Relaxed structures from a DFT study of an O vacancy near the interface of Si4O5N2 on Si(001)

They can include metastable forms and reference structures, such as a clean host or a free molecule. Learned potentials proposed many of the starting structures, and made any amorphous part.

A periodic cell (H6N22O53Si154), relaxed in r2SCAN:
235
Lattice="11.5491 0 0 0 11.5491 0 -0.5436 -0.5228 28.8671" pbc="T T T"
O 10.905 7.301 0.147
O 3.304 11.325 0.331
O 0.397 11.35 0.3
Si 10.302 11.415 0.499
Si 9.296 3.843 0.564
O 5.144 6.029 0.591
Si 4.947 11.259 0.629
Si 2.188 3.562 0.655
Si 4.567 7.54 0.653
Si 5.188 3.287 0.826
Si 9.468 7.45 1
Si 2.269 7.588 1.019
Si 1.845 11.352 1.124
Si 9.564 1.789 1.809
O 5.556 8.075 1.834
Si 5.472 5.239 2.034
Si 1.794 5.526 2.027
Si 9.558 9.578 1.963
Si 5.487 1.462 2.136
Si 1.838 1.828 2.233
Si 9.387 5.516 2.224
Si 5.54 9.665 2.285
Si 1.821 9.423 2.382
Si 7.588 1.719 3.262
Si 11.356 1.857 3.413
Si 7.396 5.602 3.412
Si 11.408 5.557 3.432
Si 7.622 9.649 3.39
Si 3.653 5.56 3.507
Si 11.344 9.453 3.518
Si 3.699 1.723 3.631
Si 3.695 9.565 3.739
Si 7.504 3.647 4.733
Si 7.506 7.605 4.703
Si 7.59 -0.069 4.818
Si 11.364 7.496 4.817
Si 11.371 11.446 4.786
Si 3.706 3.684 4.916
Si 11.386 3.699 4.863
Si 3.706 7.512 4.875
Si 3.649 11.446 5.052
Si 9.415 7.528 6.137
Si 9.486 -0.109 6.192
Si 1.756 3.678 6.242
Si 5.653 3.667 6.216
Si 9.422 3.696 6.164
Si 1.746 7.532 6.192
Si 5.65 7.551 6.184
Si 5.666 11.422 6.222
Si 1.678 11.431 6.258
Si 9.43 5.625 7.54
Si 1.725 9.473 7.543
Si 9.457 9.475 7.508
Si 1.741 1.775 7.62
Si 5.639 1.762 7.595
Si 9.467 1.788 7.571
Si 1.758 5.624 7.582
Si 5.66 5.622 7.552
Si 5.631 9.477 7.552
Si 3.699 1.746 8.932
Si 7.551 1.753 8.943
Si 3.713 5.628 8.92
Si 7.546 5.625 8.948
Si 11.366 5.627 8.927
Si 3.669 9.492 8.88
Si 7.553 9.486 8.908
Si 11.37 9.481 8.905
Si 11.378 1.773 8.96
Si -0.159 -0.167 10.315
Si 3.691 -0.175 10.301
Si 7.544 -0.166 10.32
Si -0.16 3.69 10.294
Si 3.706 3.674 10.269
Si 7.539 3.676 10.273
Si -0.159 7.583 10.273
Si 3.681 7.59 10.262
Si 7.55 7.579 10.277
Si 9.451 3.635 11.616
Si 1.786 3.653 11.636
Si 5.625 3.683 11.636
Si 9.478 7.601 11.63
Si 5.61 7.657 11.614
Si 1.783 -0.181 11.686
Si 5.604 -0.165 11.686
Si 9.47 -0.163 11.688
Si 1.762 7.554 11.655
Si 9.5 5.605 12.837
Si 5.582 5.694 12.853
Si 5.604 1.764 13.035
Si 1.772 5.582 12.963
Si 1.766 1.745 13.053
Si 9.457 1.753 13.059
Si 1.82 9.454 13.083
Si 5.654 9.508 13.131
Si 9.463 9.486 13.081
Si 7.556 5.772 14.066
Si -0.203 5.421 14.247
Si 3.726 5.676 14.287
Si -0.167 1.686 14.429
Si 7.516 1.741 14.421
Si 3.696 1.804 14.425
Si -0.14 9.405 14.401
Si 3.736 9.458 14.522
Si 7.593 9.592 14.556
Si 7.4 3.881 15.348
Si -0.105 7.346 15.524
Si 3.65 3.808 15.711
Si 7.62 7.509 15.654
Si -0.193 -0.253 15.81
Si 3.741 -0.102 15.812
Si -0.241 3.584 15.822
Si 3.779 7.47 15.855
Si 7.619 -0.026 16.078
Si 9.137 3.851 16.838
Si 5.641 4.444 16.803
Si 5.812 6.792 16.945
Si 1.727 6.884 16.888
Si 9.589 7.025 16.887
Si 1.744 0.169 17.005
H 1.721 1.666 17.001
Si 1.738 4.359 17.009
Si 5.564 -0.039 17.329
Si 9.666 -0.068 17.485
N 9.519 5.371 17.561
O 8.305 2.757 17.824
O 1.388 7.892 18.151
O 5.324 10.114 18.224
N 5.624 1.351 18.444
O 6.033 3.956 18.359
O 10.202 1.093 18.545
O 2.033 3.65 18.468
O 6.288 6.954 18.511
N 9.881 7.617 18.505
O 9.472 10.202 18.468
Si 6.886 2.6 18.629
Si 9.888 5.995 19.126
Si 1.806 -0.044 19.338
Si 9.397 8.926 19.461
N 3.52 -0.093 19.627
Si 1.743 8.396 19.639
O 3.36 8.681 19.587
Si 4.385 9.943 19.567
Si 4.493 1.339 19.798
N 0.996 1.493 19.918
Si 7.153 7.032 19.882
Si 10.823 1.322 20.045
Si 1.861 3.043 19.964
N 7.793 8.647 20.01
N 1.121 10.008 20.018
O 7.365 2.32 20.138
N 8.503 5.907 20.145
N 3.416 2.548 20.575
O 1.215 7.119 20.578
O 1.11 4.327 20.743
Si 0.215 5.751 20.656
O 7.503 -0.308 20.799
O 10.336 9.049 20.827
O 5.383 9.684 20.813
O 10.089 2.508 20.886
H 6.154 6.799 20.926
O 10.578 0.014 20.953
Si 6.99 9.725 21.059
Si 6.997 1.175 21.25
Si -0.121 10.212 21.198
N 5.312 1.177 21.353
Si 8.953 5.622 21.768
N 10.683 5.859 22.03
H 2.831 0.55 22.097
Si 3.819 1.632 22.079
Si 9.209 2.654 22.272
O 8.565 4.133 22.265
O 7.96 1.623 22.47
O 8.034 6.663 22.593
O 7.298 9.26 22.594
O 0.565 10.381 22.667
Si 7.193 7.819 23.33
O 5.603 7.446 23.373
O 10.153 2.426 23.553
H 1.48 5.102 23.642
O 3.91 2.063 23.651
Si 10.936 6.172 23.711
O 10.751 7.768 24.028
Si 1.007 10.89 24.169
H 7.056 4.388 24.337
N 0.834 5.481 24.32
O 2.513 -0.07 24.387
O 3.197 8.088 24.35
O 9.642 5.545 24.482
O 0.046 0.55 24.627
Si 4.682 7.522 24.7
Si 3.568 1.052 24.924
Si 10.478 1.666 24.937
N 7.806 7.757 24.93
N 0.858 9.478 25.122
N 7.092 4.958 25.171
Si 8.363 6.095 25.321
Si 10.878 8.756 25.315
O 4.912 0.295 25.421
O 4.583 6.033 25.377
O 9.769 9.921 25.422
O 9.2 0.927 25.606
Si 2.174 8.504 25.563
N 5.354 8.633 25.829
O 10.999 2.782 25.97
Si 1.335 5.56 25.972
Si 7.037 8.841 26.046
N 7.259 10.562 26.029
O 3.016 1.958 26.145
Si 5.717 5.152 26.17
Si 8.889 11.021 26.242
O 1.82 7.079 26.255
O 2.466 4.481 26.4
Si 5.923 -0.065 26.657
O 10.863 7.902 26.683
O 2.937 9.401 26.66
N 5.085 3.679 26.796
N 8.844 6.161 26.948
Si 3.39 3.296 27.019
N -0.019 5.256 26.992
Si 4.431 9.121 27.178
O 6.489 1.31 27.306
Si -0.406 3.615 27.338
O 6.273 6.045 27.42
Si 10.438 6.512 27.411
O 7.432 8.39 27.563
O 9.224 11.006 27.834
Si 6.07 2.763 27.931
N 5.087 10.556 27.882
Si 7.606 6.803 27.955
O 0.713 2.843 28.201
O 4.356 7.906 28.226
O 9.873 3.59 28.304
O 7.418 3.46 28.49
H 1.198 7.308 28.535
N 3.181 2.993 28.734

A periodic cell (H6N22O53Si154, charge +2), relaxed in r2SCAN:
235
Lattice="11.5491 0 0 0 11.5491 0 -0.5436 -0.5228 28.8671" pbc="T T T"
O 10.902 7.302 0.149
O 0.392 11.349 0.33
O 3.304 11.331 0.365
Si 10.294 11.421 0.493
Si 2.185 3.557 0.643
Si 9.29 3.848 0.555
O 5.146 6.027 0.603
Si 4.952 11.27 0.62
Si 4.575 7.542 0.651
Si 5.185 3.282 0.81
Si 9.461 7.448 0.988
Si 2.273 7.585 1.012
Si 1.841 11.352 1.135
Si 9.557 1.794 1.819
O 5.563 8.082 1.835
Si 5.473 5.234 2.038
Si 1.794 5.525 2.038
Si 9.545 9.575 1.968
Si 5.494 1.47 2.149
Si 9.386 5.519 2.228
Si 1.83 1.837 2.253
Si 5.539 9.664 2.3
Si 1.815 9.407 2.395
Si 7.59 1.72 3.272
Si 11.347 1.859 3.418
Si 7.398 5.596 3.415
Si 11.404 5.551 3.43
Si 7.62 9.652 3.403
Si 3.651 5.546 3.508
Si 11.331 9.46 3.516
Si 3.7 1.72 3.631
Si 3.684 9.559 3.746
Si 7.504 3.649 4.744
Si 7.506 7.603 4.708
Si 7.591 -0.068 4.832
Si 11.367 7.495 4.819
Si 11.37 11.444 4.8
Si 3.704 3.68 4.93
Si 11.382 3.702 4.876
Si 3.708 7.499 4.883
Si 3.652 11.437 5.063
Si 9.414 7.53 6.135
Si 9.482 -0.107 6.203
Si 1.754 3.675 6.246
Si 5.653 3.664 6.221
Si 9.421 3.696 6.171
Si 1.746 7.532 6.191
Si 5.651 7.549 6.186
Si 5.668 11.423 6.23
Si 1.676 11.432 6.264
Si 9.434 5.626 7.54
Si 1.734 9.469 7.548
Si 9.461 9.473 7.51
Si 1.743 1.775 7.628
Si 5.637 1.763 7.604
Si 9.469 1.791 7.579
Si 1.758 5.622 7.584
Si 5.654 5.62 7.555
Si 5.632 9.475 7.555
Si 3.698 1.745 8.939
Si 7.551 1.751 8.946
Si 3.712 5.63 8.921
Si 7.547 5.628 8.943
Si 11.366 5.63 8.925
Si 3.674 9.49 8.885
Si 7.554 9.484 8.907
Si 11.37 9.481 8.903
Si 11.377 1.771 8.963
Si -0.152 -0.169 10.312
Si 3.694 -0.175 10.304
Si 7.547 -0.167 10.316
Si -0.155 3.693 10.289
Si 3.703 3.677 10.268
Si 7.539 3.679 10.266
Si -0.153 7.581 10.268
Si 3.683 7.587 10.262
Si 7.551 7.577 10.271
Si 9.453 3.635 11.609
Si 1.785 3.655 11.637
Si 5.626 3.684 11.632
Si 9.479 7.603 11.623
Si 5.614 7.657 11.614
Si 1.782 -0.183 11.688
Si 5.609 -0.167 11.685
Si 9.474 -0.166 11.679
Si 1.764 7.558 11.655
Si 9.504 5.606 12.824
Si 5.578 5.693 12.848
Si 1.769 1.746 13.047
Si 9.462 1.75 13.045
Si 5.607 1.766 13.027
Si 1.775 5.587 12.955
Si 1.824 9.453 13.082
Si 5.656 9.507 13.126
Si 9.466 9.485 13.072
Si 7.561 5.772 14.064
Si -0.202 5.422 14.245
Si 3.725 5.679 14.29
Si -0.167 1.684 14.429
Si 7.522 1.737 14.416
Si 3.697 1.803 14.424
Si -0.141 9.405 14.402
Si 3.739 9.461 14.523
Si 7.597 9.594 14.552
Si 7.4 3.877 15.336
Si -0.1 7.344 15.519
Si 7.624 7.512 15.644
Si 3.655 3.807 15.704
Si -0.188 -0.254 15.805
Si 3.742 -0.102 15.81
Si -0.233 3.586 15.812
Si 3.784 7.475 15.852
Si 7.621 -0.026 16.072
Si 9.135 3.849 16.841
Si 5.648 4.446 16.8
Si 5.818 6.796 16.946
Si 1.73 6.887 16.893
Si 9.592 7.021 16.891
Si 1.746 0.169 17.01
H 1.715 1.666 16.985
Si 1.746 4.359 17.012
Si 5.565 -0.038 17.335
Si 9.673 -0.068 17.491
N 9.518 5.367 17.555
O 8.304 2.753 17.812
O 1.384 7.896 18.145
O 5.324 10.113 18.215
O 6.041 3.957 18.348
N 5.624 1.353 18.438
O 10.205 1.096 18.539
O 2.037 3.643 18.46
O 6.298 6.953 18.503
N 9.878 7.615 18.5
O 9.474 10.196 18.456
Si 6.888 2.597 18.63
Si 9.887 5.994 19.131
Si 1.809 -0.045 19.347
Si 9.396 8.925 19.462
N 3.523 -0.094 19.618
Si 1.745 8.397 19.639
O 3.36 8.679 19.572
Si 4.387 9.941 19.564
Si 4.494 1.34 19.8
N 0.998 1.491 19.914
Si 7.154 7.032 19.886
Si 10.825 1.323 20.047
Si 1.863 3.042 19.965
N 7.794 8.647 20.006
N 1.123 10.008 20.017
O 7.37 2.318 20.134
N 8.501 5.905 20.143
N 3.418 2.548 20.572
O 1.215 7.117 20.57
O 1.11 4.327 20.733
Si 0.217 5.751 20.657
O 7.504 -0.308 20.792
O 10.34 9.046 20.821
O 5.384 9.682 20.807
O 10.577 0.011 20.945
O 10.091 2.509 20.882
H 6.146 6.8 20.922
Si 6.991 9.727 21.058
Si 7.001 1.173 21.25
Si -0.121 10.211 21.199
N 5.315 1.179 21.35
Si 8.952 5.62 21.77
N 10.684 5.859 22.029
H 2.834 0.552 22.094
Si 3.822 1.634 22.08
Si 9.211 2.654 22.27
O 8.564 4.131 22.264
O 7.964 1.62 22.468
O 8.033 6.662 22.593
O 7.299 9.261 22.592
O 0.561 10.38 22.666
Si 7.192 7.82 23.327
O 5.601 7.449 23.373
O 10.158 2.428 23.549
H 1.479 5.097 23.645
O 3.913 2.062 23.653
Si 10.937 6.172 23.709
O 10.748 7.768 24.029
Si 1.006 10.889 24.167
H 7.05 4.389 24.336
N 0.834 5.485 24.322
O 2.513 -0.074 24.386
O 3.194 8.095 24.356
O 9.643 5.543 24.483
O 0.046 0.549 24.63
Si 4.678 7.526 24.697
Si 3.565 1.048 24.919
Si 10.479 1.667 24.931
N 7.805 7.757 24.93
N 0.855 9.48 25.126
N 7.09 4.957 25.171
Si 8.363 6.093 25.315
Si 10.877 8.757 25.313
O 4.908 0.295 25.428
O 4.577 6.038 25.38
O 9.766 9.921 25.426
O 9.199 0.933 25.607
Si 2.17 8.507 25.567
N 5.353 8.636 25.83
O 10.998 2.782 25.969
Si 1.333 5.565 25.971
Si 7.037 8.841 26.043
N 7.259 10.562 26.035
O 3.013 1.953 26.146
Si 5.714 5.157 26.164
Si 8.889 11.025 26.235
O 1.819 7.082 26.266
O 2.46 4.483 26.411
Si 5.926 -0.063 26.651
O 10.859 7.905 26.687
O 2.93 9.401 26.673
N 5.081 3.681 26.795
N 8.84 6.158 26.948
Si 3.387 3.294 27.003
N -0.019 5.259 26.998
Si 4.429 9.122 27.173
O 6.494 1.309 27.312
Si -0.412 3.618 27.329
O 6.264 6.041 27.426
Si 10.434 6.514 27.407
O 7.428 8.391 27.566
O 9.227 11.016 27.835
Si 6.069 2.764 27.915
Si 7.6 6.803 27.944
N 5.084 10.56 27.886
O 0.699 2.842 28.208
O 4.36 7.918 28.237
O 9.87 3.588 28.306
O 7.406 3.465 28.502
H 1.19 7.313 28.536
N 3.177 2.986 28.734

A periodic cell (H6N22O53Si154), relaxed in r2SCAN:
235
Lattice="11.5491 0 0 0 11.5491 0 -0.5436 -0.5228 28.8671" pbc="T T T"
O 10.947 7.317 0.099
O 0.431 11.329 0.285
O 3.343 11.31 0.303
Si 10.334 11.387 0.472
Si 2.268 3.535 0.625
Si 9.368 3.826 0.578
O 5.205 6.011 0.58
Si 4.612 7.517 0.63
Si 4.987 11.234 0.603
Si 5.298 3.271 0.831
Si 9.502 7.426 0.943
Si 2.31 7.576 1.006
Si 1.884 11.334 1.102
Si 9.592 1.761 1.798
O 5.573 8.062 1.829
Si 9.567 9.552 1.933
Si 5.519 5.234 2.035
Si 1.824 5.506 1.998
Si 5.524 1.435 2.131
Si 1.867 1.814 2.209
Si 9.404 5.518 2.215
Si 5.551 9.652 2.279
Si 1.845 9.41 2.37
Si 7.612 1.706 3.262
Si 11.38 1.844 3.398
Si 7.422 5.611 3.418
Si 11.429 5.551 3.414
Si 7.633 9.644 3.379
Si 3.674 5.548 3.491
Si 11.353 9.44 3.495
Si 3.72 1.716 3.616
Si 3.706 9.559 3.737
Si 7.505 3.645 4.728
Si 7.505 7.611 4.709
Si 7.591 -0.077 4.817
Si 11.384 3.693 4.848
Si 11.364 7.491 4.806
Si 11.369 11.434 4.774
Si 3.704 3.678 4.908
Si 3.703 7.503 4.869
Si 3.646 11.444 5.046
Si 9.411 7.531 6.137
Si 9.479 -0.113 6.191
Si 1.746 3.677 6.235
Si 5.644 3.67 6.213
Si 9.416 3.697 6.159
Si 1.737 7.531 6.189
Si 5.638 7.553 6.187
Si 5.657 11.424 6.222
Si 1.668 11.43 6.253
Si 9.403 5.627 7.541
Si 1.697 9.474 7.544
Si 9.431 9.477 7.515
Si 1.709 1.776 7.619
Si 5.611 1.766 7.598
Si 9.437 1.789 7.568
Si 1.729 5.625 7.582
Si 5.633 5.624 7.557
Si 5.601 9.481 7.557
Si 3.663 1.753 8.937
Si 3.678 5.634 8.925
Si 11.331 5.634 8.931
Si 3.633 9.499 8.887
Si 7.518 9.492 8.918
Si 11.336 9.49 8.911
Si 7.518 1.762 8.952
Si 11.338 1.781 8.961
Si 7.514 5.633 8.956
Si 3.637 -0.167 10.311
Si 7.493 -0.156 10.333
Si 11.333 -0.154 10.322
Si 3.65 3.682 10.278
Si 7.487 3.686 10.288
Si 11.329 3.697 10.299
Si 3.628 7.598 10.27
Si 7.497 7.587 10.293
Si 11.335 7.592 10.28
Si 1.718 3.662 11.641
Si 9.394 3.656 11.638
Si 9.422 7.618 11.647
Si 5.547 7.665 11.632
Si 1.718 -0.161 11.694
Si 5.544 -0.153 11.7
Si 9.413 -0.147 11.707
Si 5.563 3.693 11.65
Si 1.7 7.568 11.663
Si 9.42 5.629 12.866
Si 5.49 5.702 12.876
Si 1.674 5.592 12.965
Si 1.691 1.763 13.07
Si 5.524 1.776 13.055
Si 9.381 1.773 13.081
Si 1.734 9.475 13.088
Si 9.39 9.503 13.107
Si 5.581 9.521 13.15
Si 7.465 5.793 14.086
Si 11.262 5.455 14.286
Si 3.607 5.674 14.294
Si 7.431 1.755 14.443
Si -0.216 9.432 14.433
Si -0.244 1.715 14.452
Si 3.612 1.829 14.455
Si 3.64 9.495 14.522
Si 7.514 9.602 14.587
Si 7.293 3.901 15.361
Si -0.19 7.379 15.581
Si 7.514 7.516 15.693
Si -0.275 -0.219 15.838
Si 3.643 -0.079 15.844
Si 3.534 3.829 15.76
Si 3.622 7.497 15.814
Si 11.215 3.611 15.854
Si 7.524 -0.008 16.112
Si 5.534 4.497 16.811
Si 9.024 3.855 16.852
Si 5.614 6.866 16.913
Si 9.491 7.029 16.919
Si 1.624 6.897 16.961
Si 1.65 0.208 17.054
H 1.646 1.708 17.055
Si 1.622 4.392 17.08
Si 5.46 -0.008 17.369
Si 9.576 -0.048 17.511
N 9.398 5.366 17.598
O 8.189 2.771 17.845
O 1.303 7.837 18.277
O 5.197 10.166 18.284
O 5.911 3.996 18.36
N 5.513 1.391 18.473
O 5.815 7.217 18.501
O 9.394 10.211 18.482
O 10.116 1.109 18.574
Si 6.767 2.647 18.649
O 1.833 3.769 18.591
N 9.649 7.607 18.56
Si 9.354 6.033 19.164
Si 1.692 -0.001 19.395
Si 9.233 8.956 19.494
Si 4.268 10.001 19.634
N 3.401 -0.04 19.683
Si 1.64 8.414 19.746
O 3.251 8.732 19.688
Si 4.385 1.387 19.83
Si 6.725 7.199 19.842
N 7.82 5.869 19.949
N 0.898 1.544 19.983
N 7.604 8.716 19.994
Si 10.728 1.351 20.078
Si 1.752 3.116 20.08
N 1 10.038 20.06
O 7.248 2.397 20.165
N 3.332 2.611 20.614
N 10.208 5.69 20.622
O 1.113 7.184 20.748
O 7.422 -0.234 20.828
O 9.981 2.531 20.903
O 10.182 9.098 20.858
O 5.269 9.794 20.889
O 10.473 0.051 20.997
O 1.087 4.373 20.981
H 5.776 7.123 20.953
Si 6.883 9.808 21.09
Si -0.244 10.24 21.238
Si 6.901 1.245 21.276
Si 0.25 5.819 21.283
N 5.219 1.22 21.373
Si 8.643 5.584 21.431
H 2.717 0.661 22.149
Si 3.748 1.7 22.116
O 8.502 4.196 22.238
Si 9.129 2.699 22.29
O 8.139 6.755 22.426
O 7.854 1.703 22.503
O 7.266 9.312 22.599
O 0.478 10.413 22.699
O 5.682 7.395 23.341
Si 7.258 7.826 23.255
O 10.083 2.469 23.566
Si -0.324 6.158 23.639
O 3.925 2.098 23.688
H 1.758 5.158 23.773
O 10.95 7.759 23.953
H 7.153 4.382 24.226
Si 1.022 10.929 24.173
O 9.815 5.572 24.296
O 3.271 8.042 24.341
O 2.538 -0.044 24.388
N 1.023 5.423 24.416
O 0.086 0.62 24.624
Si 4.761 7.467 24.67
N 7.918 7.731 24.834
Si 3.607 1.06 24.943
Si 10.475 1.698 24.934
N 7.227 4.93 25.073
N 0.941 9.505 25.124
Si 8.524 6.063 25.186
O 4.689 5.961 25.312
Si 10.973 8.742 25.258
O 4.951 0.286 25.426
O 9.845 9.899 25.367
O 9.226 0.9 25.587
Si 2.263 8.52 25.552
N 5.446 8.568 25.8
O 10.95 2.815 25.99
Si 7.132 8.794 25.972
N 7.317 10.521 25.981
Si 5.846 5.094 26.095
Si 1.474 5.574 26.062
O 3.072 1.97 26.169
Si 8.948 10.981 26.204
O 1.918 7.116 26.299
O 2.621 4.532 26.514
Si 5.989 -0.103 26.636
O 10.941 7.88 26.621
O 3.057 9.423 26.617
N 5.207 3.633 26.767
N 8.963 6.107 26.836
Si 3.507 3.288 27.043
N 0.094 5.253 27.029
Si 4.532 9.078 27.152
O 6.569 1.256 27.303
O 6.377 5.991 27.35
Si -0.325 3.616 27.358
Si 10.524 6.502 27.37
O 7.561 8.334 27.475
O 9.278 10.961 27.798
Si 6.18 2.724 27.911
Si 7.719 6.743 27.853
N 5.175 10.509 27.874
O 0.837 2.812 28.133
O 4.422 7.861 28.192
O 7.556 3.414 28.411
O 10.031 3.621 28.423
H 1.228 7.322 28.533
N 3.288 2.966 28.75

A periodic cell (H6N22O53Si154), relaxed in r2SCAN:
235
Lattice="11.5491 0 0 0 11.5491 0 -0.5436 -0.5228 28.8671" pbc="T T T"
O 10.937 7.266 0.279
O 0.396 11.344 0.282
O 3.32 11.31 0.281
Si 10.303 11.414 0.518
Si 2.252 3.523 0.64
Si 9.351 3.836 0.598
O 5.161 5.991 0.576
Si 4.602 7.513 0.61
Si 4.965 11.222 0.579
Si 5.287 3.237 0.86
Si 9.458 7.455 1.045
Si 2.306 7.571 1.019
Si 1.86 11.334 1.085
Si 9.578 1.781 1.831
O 5.592 8.06 1.786
Si 5.486 5.223 2.032
Si 1.81 5.501 2
Si 9.548 9.589 1.979
Si 5.514 1.4 2.142
Si 1.844 1.803 2.211
Si 9.358 5.512 2.249
Si 5.538 9.645 2.252
Si 1.824 9.414 2.358
Si 7.595 1.703 3.273
Si 11.37 1.849 3.411
Si 7.376 5.601 3.431
Si 11.409 5.554 3.407
Si 7.603 9.653 3.387
Si 3.652 5.543 3.491
Si 11.347 9.451 3.506
Si 3.704 1.707 3.61
Si 3.693 9.554 3.713
Si 7.477 3.639 4.731
Si 7.481 7.612 4.701
Si 7.573 -0.075 4.823
Si 11.373 3.703 4.845
Si 11.351 7.492 4.796
Si 11.362 11.441 4.777
Si 3.689 3.671 4.899
Si 3.688 7.504 4.854
Si 3.633 11.433 5.032
Si 9.401 3.698 6.143
Si 9.396 7.532 6.118
Si 1.734 3.681 6.222
Si 5.623 3.666 6.209
Si 1.724 7.532 6.171
Si 5.619 7.557 6.175
Si 1.661 11.43 6.242
Si 5.639 11.425 6.212
Si 9.47 11.435 6.18
Si 9.429 1.791 7.546
Si 5.618 5.626 7.537
Si 9.393 5.629 7.518
Si 1.684 9.473 7.522
Si 5.587 9.483 7.541
Si 9.423 9.476 7.493
Si 1.699 1.78 7.597
Si 5.594 1.764 7.583
Si 1.721 5.628 7.562
Si 3.647 1.757 8.91
Si 7.509 1.762 8.919
Si 11.33 1.783 8.934
Si 3.667 5.638 8.902
Si 7.505 5.635 8.927
Si 11.322 5.636 8.904
Si 3.616 9.503 8.86
Si 7.511 9.496 8.887
Si 11.327 9.49 8.887
Si 3.643 3.684 10.244
Si 7.482 3.684 10.247
Si 3.619 7.604 10.238
Si 3.615 -0.161 10.274
Si 7.486 -0.152 10.296
Si 11.326 -0.15 10.29
Si 11.325 3.699 10.268
Si 7.494 7.591 10.253
Si 11.329 7.593 10.25
Si 5.528 -0.147 11.639
Si 1.717 3.663 11.604
Si 5.56 3.692 11.602
Si 9.386 3.654 11.595
Si 1.696 7.573 11.628
Si 9.415 7.621 11.608
Si 5.546 7.677 11.58
Si 1.705 -0.151 11.667
Si 9.407 -0.14 11.666
Si 9.411 5.627 12.816
Si 5.501 5.709 12.805
Si 1.683 5.593 12.918
Si 1.681 1.775 13.045
Si 5.513 1.77 12.995
Si 9.378 1.777 13.041
Si 1.728 9.482 13.049
Si 5.573 9.538 13.085
Si 9.383 9.511 13.056
Si 7.456 5.8 14.034
Si 11.263 5.446 14.214
Si 3.634 5.682 14.222
Si -0.256 1.735 14.429
Si 7.415 1.747 14.377
Si 3.618 1.83 14.408
Si -0.226 9.437 14.382
Si 3.647 9.499 14.464
Si 7.498 9.634 14.512
Si 7.259 3.887 15.278
Si -0.193 7.367 15.492
Si 7.498 7.56 15.599
Si 3.568 3.845 15.684
Si 3.649 7.496 15.742
Si -0.265 -0.216 15.791
Si 3.666 -0.083 15.789
Si 11.196 3.648 15.822
Si 7.539 0.006 16.056
Si 8.971 3.895 16.774
Si 5.552 4.51 16.783
Si 9.465 7.077 16.805
Si 1.636 6.922 16.854
Si 5.636 6.884 16.866
Si 1.674 0.18 16.993
H 1.657 1.677 16.991
Si 1.654 4.392 16.984
Si 5.484 -0.01 17.313
Si 9.6 -0.003 17.461
N 9.151 5.449 17.477
O 8.196 2.775 17.773
O 1.329 7.987 18.081
O 5.249 10.163 18.231
O 5.966 4.015 18.337
N 5.53 1.394 18.416
O 1.986 3.65 18.418
N 9.643 7.673 18.427
O 10.141 1.16 18.519
O 5.856 7.245 18.454
O 9.428 10.287 18.468
Si 6.791 2.632 18.598
Si 9.034 6.157 19.035
Si 1.74 -0.026 19.33
Si 9.288 8.992 19.421
N 3.449 -0.067 19.633
Si 1.664 8.428 19.594
O 3.283 8.707 19.593
Si 4.315 9.968 19.573
Si 6.966 7.148 19.661
Si 4.42 1.369 19.784
N 0.942 1.512 19.894
Si 1.803 3.064 19.921
Si 10.771 1.341 20.022
N 7.674 8.73 19.954
N 1.051 10.027 20.017
O 7.298 2.352 20.101
N 10.059 5.614 20.247
O 1.102 7.117 20.464
N 3.354 2.589 20.553
O 1.057 4.358 20.667
Si 0.188 5.766 20.831
H 6.162 6.751 20.829
O 10.248 9.076 20.789
O 5.306 9.729 20.835
O 7.444 -0.264 20.884
O 10.525 0.031 20.929
O 10.055 2.501 20.895
Si 6.916 9.761 21.079
Si -0.194 10.226 21.195
N 5.251 1.225 21.332
Si 6.938 1.242 21.252
Si 9.415 5.626 21.864
H 2.752 0.63 22.096
Si 3.767 1.686 22.066
Si 9.21 2.686 22.282
O 8.707 4.223 22.257
O 8.299 6.74 22.316
N 11.042 5.862 22.384
O 7.881 1.756 22.466
O 7.282 9.211 22.574
O 0.486 10.398 22.684
Si 7.336 7.716 23.216
O 5.751 7.27 23.329
O 3.918 2.094 23.641
O 10.135 2.395 23.568
H 1.682 5.075 23.853
Si -0.409 6.067 24.024
Si 1.012 10.911 24.174
O 3.296 7.996 24.314
O 2.522 -0.03 24.363
H 7.216 4.294 24.426
O 10.887 7.627 24.404
N 1.023 5.341 24.57
O 9.734 5.415 24.55
Si 4.799 7.426 24.642
O 0.074 0.575 24.684
N 7.927 7.684 24.839
Si 3.587 1.081 24.915
Si 10.488 1.687 24.973
N 0.954 9.494 25.139
N 7.212 4.909 25.227
O 4.926 0.31 25.422
O 4.686 5.958 25.365
Si 8.481 6.053 25.36
Si 2.296 8.511 25.521
Si 11.01 8.771 25.535
O 9.86 9.902 25.533
O 9.228 0.919 25.64
N 5.46 8.559 25.758
Si 7.139 8.801 25.94
O 10.954 2.84 26.002
N 7.306 10.536 25.957
O 3.052 2.021 26.125
Si 5.818 5.105 26.196
Si 1.502 5.591 26.177
O 1.926 7.145 26.323
Si 8.918 11.013 26.272
Si 5.971 -0.099 26.62
O 3.091 9.437 26.561
O 2.645 4.58 26.673
N 5.189 3.634 26.831
N 8.972 6.212 26.977
O 11.004 8.027 26.973
Si 3.498 3.274 27.089
N 0.078 5.304 27.104
Si 4.549 9.065 27.12
O 6.554 1.253 27.3
Si -0.343 3.644 27.377
O 6.371 6.027 27.429
Si 10.541 6.566 27.54
O 7.517 8.391 27.477
Si 6.17 2.706 27.945
Si 7.686 6.828 27.947
N 5.169 10.5 27.856
O 9.176 11.021 27.875
O 0.828 2.837 28.139
O 4.397 7.847 28.158
O 7.54 3.406 28.433
O 10.011 3.621 28.436
H 1.225 7.312 28.546
N 3.276 2.896 28.777
